Relaxed structures: Fm-3m KF(100) on P63mc BeO(10-10)

5 cells of KF(100) on 6 of BeO(10-10), with [001] along [1-210]; the film is strained by +1.9% and −0.7% in the plane and +0.1% along its normal. The learned potential PET-MAD placed the film on the substrate, for up to three pairs of terminations. DFT then relaxed up to 6 Å on each side of the interface, with the rest of the substrate held and the rest of the film rigid, and the same atoms of each slab alone.

The interface (84 Be, 35 F, 35 K and 84 O atoms), relaxed in r2SCAN+rVV10:
238
Lattice="-5.3774 0 0 -2.6887 -13.0987 0 0 0 48" pbc="T T F"
O -5.379 -10.356 7.399
O -2.69 -10.356 7.399
O -5.379 -5.989 7.399
O -2.69 -5.989 7.399
O -5.379 -1.623 7.399
O -2.69 -1.623 7.399
Be -5.379 -8.872 7.621
Be -2.69 -8.872 7.621
Be -5.379 -4.506 7.621
Be -2.69 -4.506 7.621
Be -5.379 -0.14 7.621
Be -2.69 -0.14 7.621
Be -6.723 -10.902 8.033
Be -4.034 -10.902 8.033
Be -4.034 -6.535 8.033
Be -1.345 -6.535 8.033
Be -4.034 -2.169 8.033
Be -1.345 -2.169 8.033
O -6.724 -12.56 8.098
O -4.035 -12.56 8.098
O -6.724 -8.194 8.098
O -4.035 -8.194 8.098
O -4.035 -3.828 8.098
O -1.346 -3.828 8.098
O -6.723 -10.377 9.691
O -4.034 -10.377 9.691
Be -6.722 -8.747 9.722
Be -4.033 -8.747 9.722
O -4.034 -6.01 9.691
O -1.345 -6.01 9.691
Be -4.033 -4.381 9.722
Be -1.344 -4.381 9.722
O -4.034 -1.644 9.691
O -1.345 -1.644 9.691
Be -4.033 -0.015 9.722
Be -1.344 -0.015 9.722
O -5.377 -12.562 10.449
O -2.689 -12.562 10.449
Be -5.378 -10.906 10.443
Be -2.689 -10.906 10.443
O -5.377 -8.195 10.449
O -2.689 -8.195 10.449
Be -5.378 -6.539 10.443
Be -2.689 -6.539 10.443
O -5.377 -3.829 10.449
O -2.689 -3.829 10.449
Be -5.378 -2.173 10.443
Be -2.689 -2.173 10.443
O -5.377 -10.383 12.004
O -2.689 -10.383 12.004
Be -5.377 -8.733 12.004
Be -2.689 -8.733 12.004
O -5.377 -6.016 12.004
O -2.689 -6.016 12.004
Be -5.377 -4.366 12.004
Be -2.689 -4.366 12.004
O -5.377 -1.65 12.004
O -2.689 -1.65 12.004
Be -2.689 0 12.004
Be 0 0 12.004
O -6.722 -12.566 12.78
O -4.033 -12.566 12.78
Be -6.722 -10.916 12.78
Be -4.033 -10.916 12.78
O -6.722 -8.2 12.78
O -4.033 -8.2 12.78
Be -4.033 -6.549 12.78
Be -1.344 -6.549 12.78
O -4.033 -3.833 12.78
O -1.344 -3.833 12.78
Be -4.033 -2.183 12.78
Be -1.344 -2.183 12.78
O -6.722 -10.383 14.332
O -4.033 -10.383 14.332
Be -6.722 -8.733 14.332
Be -4.033 -8.733 14.332
O -4.033 -6.016 14.332
O -1.344 -6.016 14.332
Be -4.033 -4.366 14.332
Be -1.344 -4.366 14.332
O -4.033 -1.65 14.332
O -1.344 -1.65 14.332
Be -4.033 0 14.332
Be -1.344 0 14.332
O -5.377 -12.566 15.108
O -2.689 -12.566 15.108
Be -5.377 -10.916 15.108
Be -2.689 -10.916 15.108
O -5.377 -8.2 15.108
O -2.689 -8.2 15.108
Be -5.377 -6.549 15.108
Be -2.689 -6.549 15.108
O -5.377 -3.833 15.108
O -2.689 -3.833 15.108
Be -5.377 -2.183 15.108
Be -2.689 -2.183 15.108
O -5.377 -10.383 16.661
O -2.689 -10.383 16.661
Be -5.377 -8.733 16.661
Be -2.689 -8.733 16.661
O -5.377 -6.016 16.661
O -2.689 -6.016 16.661
Be -5.377 -4.366 16.661
Be -2.689 -4.366 16.661
O -5.377 -1.65 16.661
O -2.689 -1.65 16.661
Be -2.689 0 16.661
Be 0 0 16.661
O -6.722 -12.566 17.437
O -4.033 -12.566 17.437
Be -6.722 -10.916 17.437
Be -4.033 -10.916 17.437
O -6.722 -8.2 17.437
O -4.033 -8.2 17.437
Be -4.033 -6.549 17.437
Be -1.344 -6.549 17.437
O -4.033 -3.833 17.437
O -1.344 -3.833 17.437
Be -4.033 -2.183 17.437
Be -1.344 -2.183 17.437
Be -6.722 -13.072 18.996
Be -4.033 -13.077 18.997
O -6.722 -10.386 19.011
O -4.033 -10.378 18.989
Be -6.722 -8.725 19.009
Be -4.033 -8.721 19.004
O -4.033 -6.01 18.989
O -1.344 -6.021 19.005
Be -4.033 -4.365 18.994
Be -1.344 -4.374 18.997
O -4.033 -1.645 18.988
O -1.344 -1.646 18.985
Be -5.351 -6.568 19.748
Be -2.715 -6.568 19.749
O -5.377 -3.827 19.75
Be -5.379 -2.2 19.695
Be -2.686 -2.2 19.695
O -5.376 -12.561 19.752
O -2.69 -12.561 19.753
Be -5.349 -10.915 19.756
Be -2.717 -10.915 19.757
O -5.374 -8.198 19.758
O -2.692 -8.198 19.758
O -2.689 -3.827 19.75
O -5.375 -6.011 21.349
O -5.38 -1.654 21.324
O -2.685 -1.654 21.324
Be -5.366 -13.074 21.379
Be -2.699 -13.074 21.38
O -5.362 -10.395 21.368
O -2.705 -10.395 21.37
Be -5.357 -8.728 21.416
Be -2.709 -8.728 21.418
O -2.692 -6.011 21.352
Be -5.376 -4.376 21.394
Be -2.689 -4.376 21.395
Be -6.721 -11.059 21.706
Be -6.721 -6.719 21.701
Be -4.032 -2.316 21.741
Be -1.344 -2.35 21.767
O -6.721 -12.529 22.041
O -6.721 -8.172 22.04
O -4.033 -3.781 22.047
O -4.033 -12.614 22.055
O -4.033 -8.175 22.073
O -1.344 -3.82 22.05
Be -4.035 -11.045 22.186
Be -4.035 -6.609 22.161
F -4.041 -6.081 23.694
F -4.042 -10.771 23.77
K -1.367 -5.776 24.473
K -6.743 -11.079 24.598
K -1.363 -0.607 24.581
K -4.062 -8.436 24.686
K -4.053 -3.245 24.724
F -4.053 -0.644 24.923
F -1.366 -3.193 24.977
F -6.751 -8.447 25.055
F -6.744 -11.082 27.338
F -1.368 -5.802 27.316
K -4.054 -11.042 27.44
F -4.059 -8.446 27.44
K -4.056 -5.855 27.44
F -4.056 -3.295 27.429
K -1.368 -3.158 27.44
K -4.055 -0.63 27.408
F -1.366 -0.497 27.395
K -6.747 -8.435 27.469
K -6.744 -11.065 30.054
F -4.055 -11.065 30.054
F -6.744 -8.446 30.054
K -4.055 -8.446 30.054
F -4.055 -5.826 30.054
K -1.367 -5.826 30.054
K -4.055 -3.206 30.054
F -1.367 -3.206 30.054
F -4.055 -0.586 30.054
K -1.367 -0.586 30.054
F -6.744 -11.065 32.694
K -4.055 -11.065 32.694
K -6.744 -8.446 32.694
F -4.055 -8.446 32.694
K -4.055 -5.826 32.694
F -1.367 -5.826 32.694
F -4.055 -3.206 32.694
K -1.367 -3.206 32.694
K -4.055 -0.586 32.694
F -1.367 -0.586 32.694
K -6.744 -11.065 35.333
F -4.055 -11.065 35.333
F -6.744 -8.446 35.333
K -4.055 -8.446 35.333
F -4.055 -5.826 35.333
K -1.367 -5.826 35.333
K -4.055 -3.206 35.333
F -1.367 -3.206 35.333
F -4.055 -0.586 35.333
K -1.367 -0.586 35.333
F -6.745 -11.061 37.986
K -4.046 -11.058 37.975
K -6.734 -8.438 37.975
F -4.056 -8.441 37.986
K -4.046 -5.819 37.975
F -1.368 -5.821 37.986
F -4.056 -3.202 37.986
K -1.357 -3.199 37.975
K -4.046 -0.579 37.975
F -1.368 -0.582 37.986
K -6.744 -11.066 40.616
F -4.057 -11.067 40.594
F -6.746 -8.447 40.594
K -4.056 -8.446 40.616
F -4.057 -5.827 40.594
K -1.367 -5.826 40.616
K -4.056 -3.207 40.616
F -1.368 -3.208 40.594
F -4.057 -0.588 40.594
K -1.367 -0.587 40.616

The strained slab of Fm-3m KF(100) alone (35 F and 35 K atoms), relaxed in r2SCAN+rVV10:
70
Lattice="-5.3774 0 0 -2.6887 -13.0987 0 0 0 30.24" pbc="T T F"
K -6.743 -11.066 7.197
F -4.055 -11.066 7.216
F -6.744 -8.447 7.216
K -4.055 -8.446 7.197
F -4.055 -5.827 7.216
K -1.366 -5.827 7.197
K -4.055 -3.207 7.197
F -1.367 -3.207 7.216
F -4.055 -0.588 7.216
K -1.366 -0.587 7.197
F -6.744 -11.066 9.834
K -4.054 -11.066 9.842
K -6.743 -8.446 9.842
F -4.055 -8.446 9.834
K -4.054 -5.827 9.842
F -1.367 -5.827 9.834
F -4.055 -3.207 9.834
K -1.366 -3.207 9.842
K -4.054 -0.587 9.842
F -1.367 -0.587 9.834
K -6.743 -11.066 12.481
F -4.054 -11.066 12.481
F -6.743 -8.447 12.481
K -4.054 -8.447 12.481
F -4.054 -5.827 12.481
K -1.365 -5.827 12.481
K -4.054 -3.207 12.481
F -1.366 -3.207 12.481
F -4.054 -0.588 12.481
K -1.365 -0.588 12.481
F -6.743 -11.066 15.12
K -4.054 -11.066 15.12
K -6.743 -8.447 15.12
F -4.054 -8.447 15.12
K -4.054 -5.827 15.12
F -1.365 -5.827 15.12
F -4.054 -3.207 15.12
K -1.366 -3.207 15.12
K -4.054 -0.588 15.12
F -1.365 -0.588 15.12
K -6.743 -11.066 17.76
F -4.054 -11.066 17.76
F -6.743 -8.447 17.76
K -4.054 -8.447 17.76
F -4.054 -5.827 17.76
K -1.365 -5.827 17.76
K -4.054 -3.207 17.76
F -1.366 -3.207 17.76
F -4.054 -0.588 17.76
K -1.365 -0.588 17.76
F -6.744 -11.062 20.412
K -4.045 -11.059 20.401
K -6.733 -8.439 20.401
F -4.055 -8.442 20.412
K -4.045 -5.82 20.401
F -1.367 -5.822 20.412
F -4.055 -3.203 20.412
K -1.356 -3.2 20.401
K -4.045 -0.58 20.401
F -1.367 -0.583 20.412
K -6.743 -11.067 23.043
F -4.056 -11.068 23.021
F -6.745 -8.448 23.021
K -4.055 -8.447 23.043
F -4.056 -5.829 23.021
K -1.366 -5.827 23.043
K -4.055 -3.208 23.043
F -1.367 -3.209 23.021
F -4.056 -0.589 23.021
K -1.366 -0.588 23.043
